Relaxed structures: P63/mmc TaS2(0001) on R-3m Bi2Se3(0001)

12 cells of TaS2(0001) on 7 of Bi2Se3(0001), with [01-10] along [41-50]; the film is strained by −4.6% and −4.6% in the plane and +3.3% along its normal. The learned potential PET-MAD placed the film on the substrate, for up to three pairs of terminations. DFT then relaxed up to 6 Å on each side of the interface, with the rest of the substrate held and the rest of the film rigid, and the same atoms of each slab alone.

The interface (42 Bi, 48 S, 63 Se and 24 Ta atoms), relaxed in r2SCAN+rVV10:
177
Lattice="-2.0738 10.7757 0 -8.2951 -7.1838 0 0 0 53.76" pbc="T T F"
Se -8.287 -7.177 7.414
Se -6.213 -3.585 7.414
Se -8.287 0.007 7.414
Se -4.139 0.007 7.414
Se -6.213 3.599 7.414
Se -2.066 3.599 7.414
Se -4.139 7.191 7.414
Bi -8.289 -2.388 8.953
Bi -4.141 -2.388 8.953
Bi -6.215 1.204 8.953
Bi -2.067 1.204 8.953
Bi -8.289 4.795 8.953
Bi -4.141 4.795 8.953
Bi -2.067 8.387 8.953
Se -8.29 -4.786 10.89
Se -6.216 -1.194 10.89
Se -2.069 -1.194 10.89
Se -8.29 2.398 10.89
Se -4.143 2.398 10.89
Se -6.216 5.99 10.89
Se -2.069 5.99 10.89
Bi -6.221 -3.592 12.809
Bi -8.295 0 12.809
Bi -4.148 0 12.809
Bi 0 0 12.809
Bi -6.221 3.592 12.809
Bi -2.074 3.592 12.809
Bi -4.148 7.184 12.809
Se -8.295 -2.395 14.368
Se -4.148 -2.395 14.368
Se -6.221 1.197 14.368
Se -2.074 1.197 14.368
Se -8.295 4.789 14.368
Se -4.148 4.789 14.368
Se -2.074 8.381 14.368
Se -8.295 -4.789 17.114
Se -6.221 -1.197 17.114
Se -2.074 -1.197 17.114
Se -8.295 2.395 17.114
Se -4.148 2.395 17.114
Se -6.221 5.986 17.114
Se -2.074 5.986 17.114
Bi -6.221 -3.592 18.673
Bi -8.295 0 18.673
Bi -4.148 0 18.673
Bi 0 0 18.673
Bi -6.221 3.592 18.673
Bi -2.074 3.592 18.673
Bi -4.148 7.184 18.673
Se -8.295 -2.395 20.608
Se -4.148 -2.395 20.608
Se -6.221 1.197 20.608
Se -2.074 1.197 20.608
Se -8.295 4.789 20.608
Se -4.148 4.789 20.608
Se -2.074 8.381 20.608
Bi -8.295 -4.789 22.544
Bi -6.221 -1.197 22.544
Bi -2.074 -1.197 22.544
Bi -8.295 2.395 22.544
Bi -4.148 2.395 22.544
Bi -6.221 5.986 22.544
Bi -2.074 5.986 22.544
Se -6.221 -3.592 24.103
Se -8.295 0 24.103
Se -4.148 0 24.103
Se 0 0 24.103
Se -6.221 3.592 24.103
Se -2.074 3.592 24.103
Se -4.148 7.184 24.103
Se -8.295 -2.395 26.849
Se -4.148 -2.395 26.849
Se -6.221 1.197 26.849
Se -2.074 1.197 26.849
Se -8.295 4.789 26.849
Se -4.148 4.789 26.849
Se -2.074 8.381 26.849
Bi -8.295 -4.789 28.408
Bi -6.221 -1.197 28.408
Bi -2.074 -1.197 28.408
Bi -8.295 2.395 28.408
Bi -4.148 2.395 28.408
Bi -6.221 5.986 28.408
Bi -2.074 5.986 28.408
Se -6.221 -3.59 30.336
Se -8.3 -0.004 30.34
Se -4.147 -0.003 30.329
Se -0.001 -0.001 30.334
Se -6.224 3.586 30.334
Se -2.075 3.597 30.336
Se -4.139 7.181 30.337
Bi -8.294 -2.406 32.259
Bi -4.148 -2.397 32.263
Bi -6.217 1.192 32.262
Bi -2.081 1.195 32.263
Bi -8.296 4.788 32.263
Bi -4.162 4.784 32.26
Bi -2.075 8.389 32.259
Se -8.301 -4.807 33.808
Se -6.208 -1.214 33.804
Se -2.078 -1.183 33.807
Se -8.276 2.401 33.803
Se -4.156 2.386 33.809
Se -6.234 5.989 33.813
Se -2.087 5.983 33.786
S -4.944 -2.949 36.931
S -3.911 0.038 36.923
S -0.801 0.633 36.932
S -5.988 2.429 36.932
S -2.86 3.043 36.949
S -8.059 4.826 36.92
S -4.926 5.424 36.95
S -8.06 -3.532 36.959
S -7.037 -0.552 36.976
S -9.107 1.819 36.978
S -1.829 6.029 37.017
S -3.899 8.404 36.966
Ta -6.334 -4.154 38.536
Ta -5.298 -1.155 38.542
Ta -2.192 -0.56 38.539
Ta -4.262 1.842 38.533
Ta -1.141 2.43 38.548
Ta -9.446 3.641 38.544
Ta -6.338 4.235 38.533
Ta -8.402 -1.754 38.597
Ta -7.372 1.254 38.568
Ta -3.228 4.822 38.58
Ta -5.31 7.218 38.55
Ta -2.193 7.826 38.601
S -4.958 -2.951 40.144
S -3.914 0.045 40.136
S -0.804 0.63 40.144
S -5.974 2.446 40.146
S -8.056 4.83 40.14
S -8.051 -3.569 40.163
S -7.01 -0.547 40.17
S -9.094 1.851 40.173
S -2.87 3.017 40.154
S -4.961 5.426 40.158
S -1.842 6.021 40.196
S -3.935 8.426 40.165
S -7.725 -5.342 43.098
S -6.688 -2.349 43.098
S -3.577 -1.75 43.098
S -8.762 0.045 43.098
S -5.651 0.644 43.098
S -2.541 1.243 43.098
S -7.725 3.039 43.098
S -4.614 3.637 43.098
S -1.504 4.236 43.098
S -6.688 6.032 43.098
S -3.577 6.631 43.098
S -2.541 9.624 43.098
Ta -6.344 -4.146 44.697
Ta -8.418 -1.751 44.697
Ta -5.307 -1.153 44.697
Ta -2.196 -0.554 44.697
Ta -7.381 1.242 44.697
Ta -4.27 1.841 44.697
Ta -1.159 2.439 44.697
Ta -9.454 3.637 44.697
Ta -6.344 4.235 44.697
Ta -3.233 4.834 44.697
Ta -5.307 7.228 44.697
Ta -2.196 7.827 44.697
S -7.726 -5.344 46.306
S -6.689 -2.35 46.306
S -3.579 -1.752 46.306
S -8.763 0.044 46.306
S -5.652 0.643 46.306
S -2.542 1.242 46.306
S -7.726 3.038 46.306
S -4.616 3.636 46.306
S -1.505 4.235 46.306
S -6.689 6.031 46.306
S -3.579 6.629 46.306
S -2.542 9.623 46.306

The strained slab of P63/mmc TaS2(0001) alone (48 S and 24 Ta atoms), relaxed in r2SCAN+rVV10:
72
Lattice="-2.0738 10.7757 0 -8.2951 -7.1838 0 0 0 23.04" pbc="T T F"
S -8.056 -3.548 6.838
S -4.945 -2.949 6.838
S -7.019 -0.554 6.838
S -3.908 0.044 6.838
S -0.797 0.643 6.838
S -9.092 1.84 6.838
S -5.982 2.439 6.838
S -2.871 3.038 6.838
S -8.056 4.833 6.838
S -4.945 5.432 6.838
S -1.834 6.031 6.838
S -3.908 8.425 6.838
Ta -6.336 -4.143 8.444
Ta -8.409 -1.748 8.444
Ta -5.299 -1.15 8.444
Ta -2.188 -0.551 8.444
Ta -7.373 1.245 8.444
Ta -4.262 1.844 8.444
Ta -1.151 2.442 8.444
Ta -9.446 3.639 8.444
Ta -6.336 4.238 8.444
Ta -3.225 4.837 8.444
Ta -5.299 7.231 8.444
Ta -2.188 7.83 8.444
S -8.06 -3.546 10.043
S -4.949 -2.947 10.043
S -7.023 -0.553 10.043
S -3.912 0.046 10.043
S -0.801 0.644 10.043
S -9.097 1.842 10.043
S -5.986 2.44 10.043
S -2.875 3.039 10.043
S -8.06 4.835 10.043
S -4.949 5.434 10.043
S -1.838 6.032 10.043
S -3.912 8.427 10.043
S -7.731 -5.334 13.022
S -6.694 -2.341 13.022
S -3.583 -1.742 13.022
S -8.768 0.053 13.022
S -5.657 0.652 13.022
S -2.546 1.251 13.022
S -7.731 3.047 13.022
S -4.62 3.645 13.022
S -1.509 4.244 13.022
S -6.694 6.04 13.022
S -3.583 6.639 13.022
S -2.546 9.632 13.022
Ta -6.349 -4.138 14.62
Ta -8.423 -1.743 14.62
Ta -5.313 -1.145 14.62
Ta -2.202 -0.546 14.62
Ta -7.386 1.25 14.62
Ta -4.276 1.849 14.62
Ta -1.165 2.447 14.62
Ta -9.46 3.645 14.62
Ta -6.349 4.243 14.62
Ta -3.239 4.842 14.62
Ta -5.313 7.236 14.62
Ta -2.202 7.835 14.62
S -7.732 -5.335 16.229
S -6.695 -2.342 16.229
S -3.584 -1.744 16.229
S -8.769 0.052 16.229
S -5.658 0.651 16.229
S -2.548 1.25 16.229
S -7.732 3.046 16.229
S -4.621 3.644 16.229
S -1.511 4.243 16.229
S -6.695 6.039 16.229
S -3.584 6.638 16.229
S -2.548 9.631 16.229
